Relaxed structures from a DFT study of SiCl2I2 adsorbed on Si-terminated NiSi2(111)

They can include metastable forms and reference structures, such as a clean host or a free molecule. Learned potentials proposed many of the starting structures, and made any amorphous part.

A slab (Cl2I2Ni36Si73), relaxed in rev-vdW-DF2 with the first 54 atoms held:
113
Lattice="11.5344 0 0 -5.7672 9.9891 0 0 0 30" pbc="T T F"
Si 0 2.22 6
Si 3.845 2.22 6
Si 7.69 2.22 6
Si -1.922 5.55 6
Si 1.922 5.55 6
Si 5.767 5.55 6
Si -3.845 8.879 6
Si 0 8.879 6
Si 3.845 8.879 6
Ni 1.922 1.11 6.785
Ni 5.767 1.11 6.785
Ni 9.612 1.11 6.785
Ni 0 4.44 6.785
Ni 3.845 4.44 6.785
Ni 7.69 4.44 6.785
Ni -1.922 7.769 6.785
Ni 1.922 7.769 6.785
Ni 5.767 7.769 6.785
Si 0 0 7.57
Si 3.845 0 7.57
Si 7.69 0 7.57
Si -1.922 3.33 7.57
Si 1.922 3.33 7.57
Si 5.767 3.33 7.57
Si -3.845 6.659 7.57
Si 0 6.659 7.57
Si 3.845 6.659 7.57
Si 1.922 1.11 9.139
Si 5.767 1.11 9.139
Si 9.612 1.11 9.139
Si 0 4.44 9.139
Si 3.845 4.44 9.139
Si 7.69 4.44 9.139
Si -1.922 7.769 9.139
Si 1.922 7.769 9.139
Si 5.767 7.769 9.139
Ni 0 0 9.924
Ni 3.845 0 9.924
Ni 7.69 0 9.924
Ni -1.922 3.33 9.924
Ni 1.922 3.33 9.924
Ni 5.767 3.33 9.924
Ni -3.845 6.659 9.924
Ni 0 6.659 9.924
Ni 3.845 6.659 9.924
Si 0 2.22 10.709
Si 3.845 2.22 10.709
Si 7.69 2.22 10.709
Si -1.922 5.55 10.709
Si 1.922 5.55 10.709
Si 5.767 5.55 10.709
Si -3.845 8.879 10.709
Si 0 8.879 10.709
Si 3.845 8.879 10.709
Si -1.889 3.311 12.271
Si 1.956 3.311 12.273
Si 5.802 3.31 12.272
Si -3.81 6.639 12.272
Si 0.034 6.64 12.271
Si 3.879 6.64 12.272
Si -5.734 9.969 12.273
Si -1.888 9.969 12.273
Si 1.957 9.969 12.271
Ni 0.035 2.2 13.061
Ni 3.883 2.198 13.063
Ni 7.726 2.199 13.065
Ni -1.886 5.528 13.066
Ni 1.959 5.53 13.063
Ni 5.806 5.527 13.064
Ni -3.807 8.857 13.063
Ni 0.038 8.857 13.061
Ni 3.88 8.858 13.063
Si 1.961 1.088 13.848
Si 3.884 4.418 13.849
Si 5.806 7.747 13.849
Si 5.807 1.086 13.851
Si 9.651 1.087 13.854
Si 0.04 4.417 13.854
Si 7.729 4.417 13.854
Si -1.882 7.747 13.851
Si 1.961 7.747 13.854
Si 0.054 2.189 15.442
Si 3.903 2.189 15.446
Si 7.745 2.188 15.447
Si -1.867 5.517 15.447
Si 1.977 5.52 15.443
Si 5.824 5.517 15.445
Si -3.789 8.844 15.446
Si 0.058 8.846 15.442
Si 3.898 8.846 15.443
Ni 1.978 1.078 16.15
Ni 5.824 1.076 16.154
Ni 9.667 1.077 16.159
Ni 0.056 4.408 16.16
Ni 3.9 4.41 16.151
Ni 7.747 4.407 16.16
Ni -1.864 7.737 16.154
Ni 1.978 7.737 16.161
Ni 5.821 7.736 16.151
Si -1.867 3.298 16.888
Si 1.979 3.299 16.881
Si 5.823 3.298 16.89
Si -3.79 6.627 16.89
Si 0.055 6.628 16.89
Si 3.901 6.627 16.888
Si -5.712 9.956 16.881
Si -1.866 9.956 16.887
Si 1.977 9.957 16.89
Cl 0.235 2.084 20.084
I 3.905 2.289 20.093
I -3.875 8.792 20.094
Si 1.885 1.132 20.852
Cl 1.77 1.198 22.896

A slab (Cl2I2Ni36Si73), relaxed in rev-vdW-DF2 with the first 54 atoms held:
113
Lattice="11.5344 0 0 -5.7672 9.9891 0 0 0 30" pbc="T T F"
Si 0 2.22 6
Si 3.845 2.22 6
Si 7.69 2.22 6
Si -1.922 5.55 6
Si 1.922 5.55 6
Si 5.767 5.55 6
Si -3.845 8.879 6
Si 0 8.879 6
Si 3.845 8.879 6
Ni 1.922 1.11 6.785
Ni 5.767 1.11 6.785
Ni 9.612 1.11 6.785
Ni 0 4.44 6.785
Ni 3.845 4.44 6.785
Ni 7.69 4.44 6.785
Ni -1.922 7.769 6.785
Ni 1.922 7.769 6.785
Ni 5.767 7.769 6.785
Si 0 0 7.57
Si 3.845 0 7.57
Si 7.69 0 7.57
Si -1.922 3.33 7.57
Si 1.922 3.33 7.57
Si 5.767 3.33 7.57
Si -3.845 6.659 7.57
Si 0 6.659 7.57
Si 3.845 6.659 7.57
Si 1.922 1.11 9.139
Si 5.767 1.11 9.139
Si 9.612 1.11 9.139
Si 0 4.44 9.139
Si 3.845 4.44 9.139
Si 7.69 4.44 9.139
Si -1.922 7.769 9.139
Si 1.922 7.769 9.139
Si 5.767 7.769 9.139
Ni 0 0 9.924
Ni 3.845 0 9.924
Ni 7.69 0 9.924
Ni -1.922 3.33 9.924
Ni 1.922 3.33 9.924
Ni 5.767 3.33 9.924
Ni -3.845 6.659 9.924
Ni 0 6.659 9.924
Ni 3.845 6.659 9.924
Si 0 2.22 10.709
Si 3.845 2.22 10.709
Si 7.69 2.22 10.709
Si -1.922 5.55 10.709
Si 1.922 5.55 10.709
Si 5.767 5.55 10.709
Si -3.845 8.879 10.709
Si 0 8.879 10.709
Si 3.845 8.879 10.709
Si -1.889 3.31 12.271
Si 1.956 3.31 12.271
Si 5.801 3.31 12.271
Si -3.812 6.64 12.273
Si 0.034 6.64 12.273
Si 3.879 6.64 12.272
Si -5.733 9.97 12.272
Si -1.888 9.97 12.273
Si 1.956 9.97 12.272
Ni 0.036 2.199 13.066
Ni 3.881 2.2 13.062
Ni 7.727 2.199 13.066
Ni -1.886 5.527 13.062
Ni 1.96 5.527 13.063
Ni 5.803 5.527 13.063
Ni -3.809 8.859 13.063
Ni 0.037 8.859 13.063
Ni 3.882 8.86 13.064
Si -1.884 7.746 13.848
Si 1.962 7.747 13.849
Si 5.806 7.747 13.85
Si 1.962 1.089 13.852
Si 5.805 1.089 13.851
Si 9.651 1.089 13.854
Si 0.039 4.418 13.854
Si 3.884 4.417 13.854
Si 7.728 4.418 13.854
Si 0.055 2.189 15.447
Si 3.899 2.191 15.442
Si 7.744 2.189 15.447
Si -1.867 5.517 15.442
Si 1.98 5.516 15.443
Si 5.82 5.517 15.443
Si 0.057 8.85 15.446
Si -3.792 8.85 15.446
Si 3.9 8.85 15.445
Ni -1.867 7.738 16.15
Ni 1.978 1.081 16.154
Ni 5.821 1.081 16.155
Ni 9.666 1.081 16.159
Ni 0.056 4.409 16.16
Ni 3.9 4.408 16.161
Ni 7.744 4.409 16.16
Ni 1.98 7.737 16.151
Ni 5.82 7.737 16.151
Si -1.868 3.3 16.888
Si 1.977 3.298 16.889
Si 5.822 3.298 16.889
Si -3.791 6.63 16.881
Si 0.056 6.63 16.881
Si 3.899 6.63 16.888
Si -5.714 9.959 16.891
Si -1.868 9.96 16.887
Si 1.977 9.958 16.89
Cl -1.863 5.739 20.089
I -3.878 8.814 20.093
I 0.148 8.816 20.095
Si -1.865 7.645 20.854
Cl -1.866 7.518 22.898

A slab (Cl2I2Ni36Si73), relaxed in rev-vdW-DF2 with the first 54 atoms held:
113
Lattice="11.5344 0 0 -5.7672 9.9891 0 0 0 30" pbc="T T F"
Si 0 2.22 6
Si 3.845 2.22 6
Si 7.69 2.22 6
Si -1.922 5.55 6
Si 1.922 5.55 6
Si 5.767 5.55 6
Si -3.845 8.879 6
Si 0 8.879 6
Si 3.845 8.879 6
Ni 1.922 1.11 6.785
Ni 5.767 1.11 6.785
Ni 9.612 1.11 6.785
Ni 0 4.44 6.785
Ni 3.845 4.44 6.785
Ni 7.69 4.44 6.785
Ni -1.922 7.769 6.785
Ni 1.922 7.769 6.785
Ni 5.767 7.769 6.785
Si 0 0 7.57
Si 3.845 0 7.57
Si 7.69 0 7.57
Si -1.922 3.33 7.57
Si 1.922 3.33 7.57
Si 5.767 3.33 7.57
Si -3.845 6.659 7.57
Si 0 6.659 7.57
Si 3.845 6.659 7.57
Si 1.922 1.11 9.139
Si 5.767 1.11 9.139
Si 9.612 1.11 9.139
Si 0 4.44 9.139
Si 3.845 4.44 9.139
Si 7.69 4.44 9.139
Si -1.922 7.769 9.139
Si 1.922 7.769 9.139
Si 5.767 7.769 9.139
Ni 0 0 9.924
Ni 3.845 0 9.924
Ni 7.69 0 9.924
Ni -1.922 3.33 9.924
Ni 1.922 3.33 9.924
Ni 5.767 3.33 9.924
Ni -3.845 6.659 9.924
Ni 0 6.659 9.924
Ni 3.845 6.659 9.924
Si 0 2.22 10.709
Si 3.845 2.22 10.709
Si 7.69 2.22 10.709
Si -1.922 5.55 10.709
Si 1.922 5.55 10.709
Si 5.767 5.55 10.709
Si -3.845 8.879 10.709
Si 0 8.879 10.709
Si 3.845 8.879 10.709
Si -1.888 3.31 12.272
Si 1.957 3.31 12.269
Si 5.802 3.311 12.272
Si -3.81 6.639 12.272
Si 0.034 6.639 12.272
Si 3.881 6.639 12.271
Si -5.732 9.968 12.271
Si -1.889 9.968 12.272
Si 1.957 9.969 12.273
Ni 0.039 2.199 13.062
Ni 3.88 2.199 13.061
Ni 7.727 2.2 13.063
Ni -1.885 5.528 13.066
Ni 1.96 5.526 13.062
Ni 5.805 5.528 13.068
Ni -3.808 8.857 13.067
Ni 0.036 8.857 13.063
Ni 3.884 8.857 13.062
Si 5.805 1.088 13.845
Si 9.653 1.087 13.847
Si 1.963 7.746 13.847
Si 1.962 1.087 13.853
Si 0.041 4.416 13.853
Si 3.884 4.416 13.853
Si 7.73 4.417 13.855
Si -1.883 7.746 13.855
Si 5.807 7.746 13.857
Si 0.06 2.187 15.441
Si 3.898 2.189 15.439
Si 7.746 2.188 15.444
Si -1.867 5.518 15.446
Si 1.98 5.514 15.441
Si 5.824 5.518 15.449
Si -3.789 8.845 15.449
Si 0.056 8.846 15.444
Si 3.904 8.845 15.442
Ni 5.82 1.079 16.144
Ni 9.672 1.077 16.147
Ni 1.981 7.734 16.147
Ni 1.979 1.077 16.161
Ni 0.058 4.406 16.16
Ni 3.901 4.407 16.161
Ni 7.747 4.406 16.163
Ni -1.865 7.736 16.163
Ni 5.824 7.737 16.165
Si -1.863 3.293 16.883
Si 1.979 3.297 16.887
Si 5.821 3.293 16.885
Si -3.788 6.627 16.894
Si 0.062 6.626 16.883
Si 3.897 6.628 16.888
Si -5.713 9.96 16.888
Si -1.864 9.961 16.885
Si 1.977 9.957 16.878
I 7.816 2.245 20.123
I 0.032 8.757 20.12
Cl 3.704 8.95 20.101
Si 2.058 9.904 20.874
Cl 2.181 9.832 22.917

A slab (Cl2I2Ni36Si73), relaxed in rev-vdW-DF2 with the first 54 atoms held:
113
Lattice="11.5344 0 0 -5.7672 9.9891 0 0 0 30" pbc="T T F"
Si 0 2.22 6
Si 3.845 2.22 6
Si 7.69 2.22 6
Si -1.922 5.55 6
Si 1.922 5.55 6
Si 5.767 5.55 6
Si -3.845 8.879 6
Si 0 8.879 6
Si 3.845 8.879 6
Ni 1.922 1.11 6.785
Ni 5.767 1.11 6.785
Ni 9.612 1.11 6.785
Ni 0 4.44 6.785
Ni 3.845 4.44 6.785
Ni 7.69 4.44 6.785
Ni -1.922 7.769 6.785
Ni 1.922 7.769 6.785
Ni 5.767 7.769 6.785
Si 0 0 7.57
Si 3.845 0 7.57
Si 7.69 0 7.57
Si -1.922 3.33 7.57
Si 1.922 3.33 7.57
Si 5.767 3.33 7.57
Si -3.845 6.659 7.57
Si 0 6.659 7.57
Si 3.845 6.659 7.57
Si 1.922 1.11 9.139
Si 5.767 1.11 9.139
Si 9.612 1.11 9.139
Si 0 4.44 9.139
Si 3.845 4.44 9.139
Si 7.69 4.44 9.139
Si -1.922 7.769 9.139
Si 1.922 7.769 9.139
Si 5.767 7.769 9.139
Ni 0 0 9.924
Ni 3.845 0 9.924
Ni 7.69 0 9.924
Ni -1.922 3.33 9.924
Ni 1.922 3.33 9.924
Ni 5.767 3.33 9.924
Ni -3.845 6.659 9.924
Ni 0 6.659 9.924
Ni 3.845 6.659 9.924
Si 0 2.22 10.709
Si 3.845 2.22 10.709
Si 7.69 2.22 10.709
Si -1.922 5.55 10.709
Si 1.922 5.55 10.709
Si 5.767 5.55 10.709
Si -3.845 8.879 10.709
Si 0 8.879 10.709
Si 3.845 8.879 10.709
Si -1.889 3.31 12.272
Si 1.956 3.31 12.272
Si 5.802 3.309 12.271
Si -3.81 6.639 12.271
Si 0.033 6.639 12.272
Si 3.878 6.64 12.273
Si -5.734 9.97 12.272
Si -1.889 9.97 12.269
Si 1.956 9.971 12.272
Ni 0.037 2.199 13.066
Ni 3.882 2.197 13.062
Ni 7.727 2.199 13.068
Ni -1.886 5.528 13.068
Ni 1.958 5.528 13.063
Ni 5.805 5.528 13.061
Ni -3.807 8.858 13.062
Ni 0.034 8.859 13.061
Ni 3.881 8.86 13.063
Si 3.884 4.417 13.847
Si 1.96 7.748 13.845
Si 5.807 7.747 13.847
Si 1.962 1.087 13.853
Si 5.806 1.087 13.853
Si 9.651 1.088 13.855
Si 0.039 4.417 13.855
Si 7.728 4.418 13.856
Si -1.884 7.747 13.853
Si 0.053 2.189 15.446
Si 3.901 2.186 15.441
Si 7.745 2.189 15.449
Si -1.868 5.517 15.449
Si 1.977 5.518 15.444
Si 5.824 5.516 15.442
Si -3.787 8.848 15.441
Si 0.051 8.85 15.439
Si 3.899 8.848 15.444
Ni 3.901 4.406 16.147
Ni 1.973 7.74 16.144
Ni 5.825 7.738 16.147
Ni 1.978 1.078 16.159
Ni 5.821 1.079 16.16
Ni 9.667 1.078 16.164
Ni 0.055 4.408 16.164
Ni 7.744 4.408 16.165
Ni -1.868 7.738 16.16
Si -1.868 3.298 16.895
Si 1.982 3.297 16.882
Si 5.818 3.299 16.888
Si -3.793 6.631 16.888
Si 0.056 6.633 16.884
Si 3.898 6.629 16.879
Si -5.709 9.954 16.882
Si -1.868 9.958 16.887
Si 1.974 9.954 16.884
I 1.941 5.435 20.129
Cl 5.611 5.636 20.14
I 3.953 8.917 20.129
Si 3.957 6.592 20.894
Cl 4.059 6.532 22.939
